Relaxed structures from a DFT study of these cases:
- solid Ir(C13H19)(cod) (C13H19 has SMILES C=C(C)[CH-]C1=CCC2CC1C2(C)C); molecular crystal, 4 formula units per primitive cell
- gaseous Ir(C13H19)(cod) (C13H19 has SMILES C=C(C)[CH-]C1=CCC2CC1C2(C)C); 4 formula units per primitive cell

They can include metastable forms, forms that only their symmetry keeps from distorting, and reference structures, such as a clean host or a free molecule. Many lattices were held, and may come from another functional.

The crystal (IrC21H31), relaxed in rev-vdW-DF2 with the lattice free:
{"group": "P2_1", "cell": {"a": 8.335, "b": 24.117, "c": 9.539, "beta": 115.5}, "sites": [["C", "2a", 0.0157, 0.7209, 0.5935], ["C", "2a", 0.0175, 0.203, 0.9888], ["C", "2a", 0.0193, 0.2809, 0.374], ["C", "2a", 0.0328, 0.3194, 0.5095], ["C", "2a", 0.0464, 0.2595, 0.9601], ["C", "2a", 0.0949, 0.9924, 0.1577], ["C", "2a", 0.102, 0.8018, 0.1082], ["C", "2a", 0.1087, 0.0521, 0.1814], ["C", "2a", 0.1097, 0.2021, 0.5715], ["C", "2a", 0.1441, 0.5282, 0.4112], ["C", "2a", 0.152, 0.9692, 0.4592], ["C", "2a", 0.1646, 0.6805, 0.0385], ["C", "2a", 0.1868, 0.5859, 0.6474], ["C", "2a", 0.1971, 0.0266, 0.4866], ["C", "2a", 0.1988, 0.7376, 0.3403], ["C", "2a", 0.2, 0.6781, 0.3155], ["C", "2a", 0.2116, 0.5347, 0.585], ["C", "2a", 0.2233, 0.2912, 0.4279], ["C", "2a", 0.2289, 0.3001, 0.594], ["C", "2a", 0.2339, 0.2441, 0.6664], ["C", "2a", 0.2423, 0.9296, 0.3921], ["C", "2a", 0.2498, 0.9527, 0.2449], ["C", "2a", 0.2565, 0.6524, 0.1986], ["C", "2a", 0.2582, 0.3452, 0.3615], ["C", "2a", 0.2589, 0.1363, 0.8516], ["C", "2a", 0.2598, 0.78, 0.2537], ["C", "2a", 0.2741, 0.4067, 0.9958], ["C", "2a", 0.2761, 0.0804, 0.297], ["C", "2a", 0.2924, 0.4864, 0.6782], ["C", "2a", 0.3043, 0.5226, 0.9287], ["C", "2a", 0.3105, 0.9753, 0.8979], ["C", "2a", 0.3311, 0.4787, 0.8364], ["C", "2a", 0.3352, 0.2455, 0.404], ["C", "2a", 0.3375, 0.5058, 0.0939], ["C", "2a", 0.3468, 0.0531, 0.4584], ["C", "2a", 0.35, 0.2345, 0.8237], ["C", "2a", 0.3533, 0.1863, 0.915], ["C", "2a", 0.3585, 0.8769, 0.8504], ["C", "2a", 0.3912, 0.4229, 0.9125], ["C", "2a", 0.3968, 0.4452, 0.1301], ["C", "2a", 0.4517, 0.9316, 0.9207], ["C", "2a", 0.459, 0.1926, 0.0885], ["H", "2a", 0.0028, 0.1931, 0.3224], ["H", "2a", 0.011, 0.9795, 0.0382], ["H", "2a", 0.0221, 0.3636, 0.4785], ["H", "2a", 0.0324, 0.0774, 0.0779], ["H", "2a", 0.0423, 0.5594, 0.3473], ["H", "2a", 0.0466, 0.8387, 0.1397], ["H", "2a", 0.0512, 0.8104, 0.431], ["H", "2a", 0.0701, 0.7932, 0.746], ["H", "2a", 0.0905, 0.4865, 0.3698], ["H", "2a", 0.1002, 0.9492, 0.5347], ["H", "2a", 0.1068, 0.6166, 0.5614], ["H", "2a", 0.1294, 0.1813, 0.0799], ["H", "2a", 0.1328, 0.4172, 0.9341], ["H", "2a", 0.1449, 0.8157, 0.0186], ["H", "2a", 0.1488, 0.6504, 0.9463], ["H", "2a", 0.1568, 0.7162, 0.6164], ["H", "2a", 0.1647, 0.1608, 0.572], ["H", "2a", 0.1653, 0.8907, 0.3631], ["H", "2a", 0.1712, 0.0466, 0.578], ["H", "2a", 0.1764, 0.2774, 0.0348], ["H", "2a", 0.1803, 0.3807, 0.3713], ["H", "2a", 0.2088, 0.9588, 0.9318], ["H", "2a", 0.2186, 0.6082, 0.1865], ["H", "2a", 0.2187, 0.513, 0.115], ["H", "2a", 0.2251, 0.34, 0.2372], ["H", "2a", 0.2299, 0.7496, 0.4599], ["H", "2a", 0.2311, 0.652, 0.4185], ["H", "2a", 0.2429, 0.987, 0.7745], ["H", "2a", 0.2434, 0.1242, 0.3068], ["H", "2a", 0.245, 0.918, 0.1677], ["H", "2a", 0.2472, 0.7144, 0.0274], ["H", "2a", 0.2524, 0.1183, 0.7445], ["H", "2a", 0.2557, 0.5351, 0.3799], ["H", "2a", 0.2581, 0.1057, 0.9361], ["H", "2a", 0.2688, 0.8827, 0.7263], ["H", "2a", 0.2768, 0.8631, 0.9092], ["H", "2a", 0.2826, 0.2356, 0.2794], ["H", "2a", 0.2878, 0.6035, 0.7536], ["H", "2a", 0.2885, 0.3628, 0.0291], ["H", "2a", 0.3017, 0.4494, 0.6149], ["H", "2a", 0.3258, 0.815, 0.3318], ["H", "2a", 0.3293, 0.3287, 0.675], ["H", "2a", 0.3374, 0.2069, 0.4664], ["H", "2a", 0.3625, 0.7614, 0.2244], ["H", "2a", 0.363, 0.563, 0.9268], ["H", "2a", 0.3647, 0.0133, 0.9655], ["H", "2a", 0.3771, 0.9187, 0.4816], ["H", "2a", 0.3771, 0.9739, 0.2724], ["H", "2a", 0.3807, 0.0808, 0.2542], ["H", "2a", 0.3999, 0.6834, 0.8806], ["H", "2a", 0.4003, 0.3564, 0.4216], ["H", "2a", 0.4034, 0.6535, 0.2418], ["H", "2a", 0.41, 0.3927, 0.8338], ["H", "2a", 0.415, 0.1633, 0.1532], ["H", "2a", 0.4152, 0.0844, 0.5492], ["H", "2a", 0.4222, 0.4341, 0.2502], ["H", "2a", 0.4274, 0.2703, 0.8891], ["H", "2a", 0.442, 0.533, 0.1772], ["H", "2a", 0.4479, 0.0215, 0.4713], ["H", "2a", 0.4507, 0.843, 0.8583], ["H", "2a", 0.4534, 0.235, 0.1293], ["H", "2a", 0.4739, 0.2591, 0.443], ["Ir", "2a", 0.0514, 0.5178, 0.719], ["Ir", "2a", 0.0642, 0.2081, 0.7821]]}

A free molecule (21 C, 31 H and 1 Ir atoms), relaxed in rev-vdW-DF2:
53
pbc="F F F"
H 2.312 -3.962 -2.145
H 2.09 -3.084 -0.612
H 3.506 -2.75 -1.631
H 3.323 -1.605 -3.816
H 1.755 -1.103 -4.486
H 2.145 -2.83 -4.34
H 1.743 1.7 3.681
H 2.333 2.37 2.132
H 3.317 1.199 3.04
H 0.276 -0.021 -3.577
H -0.61 0.219 -2.035
H -3.531 2.126 0.081
H -2.971 1.776 -1.546
H -2.858 0.155 3.347
H -4.128 0.752 2.27
H -0.934 2.879 -1.297
H -1.909 3.873 -0.207
H -3.002 2.84 1.934
H -2.483 2.456 3.568
H -1.544 -2.171 -1.037
H -0.299 -3.403 -0.905
H -0.392 -2.48 -3.241
H 2.306 0.279 -2.01
H 0.522 -0.266 3.759
H 0.739 -1.642 2.576
H -2.25 -0.322 -0.85
H -2.564 -1.176 1.36
H 0.439 2.978 0.673
H -0.25 2.329 2.885
H 0.502 -2.238 0.915
H 2.609 0.952 0.211
C 2.427 -2.982 -1.652
C 2.248 -1.849 -3.848
C 2.284 1.464 2.755
C 0.164 -0.368 -2.542
C -2.642 1.82 -0.494
C -3.028 0.702 2.405
C -1.508 2.85 -0.356
C -2.422 2.112 2.523
C -0.45 -2.318 -1.054
C 0.102 -1.917 -2.431
C 1.523 -0.469 -1.799
C 1.674 -1.91 -2.431
C 0.763 -0.568 2.735
C -2.181 0.426 -0.055
C -2.382 -0.095 1.287
C -0.542 2.494 0.761
C -0.962 2.127 2.079
C 0.242 -1.568 0.092
C 1.933 0.193 0.621
C 1.653 0.294 2.034
C 1.258 -0.617 -0.321
Ir -0.346 0.352 0.995
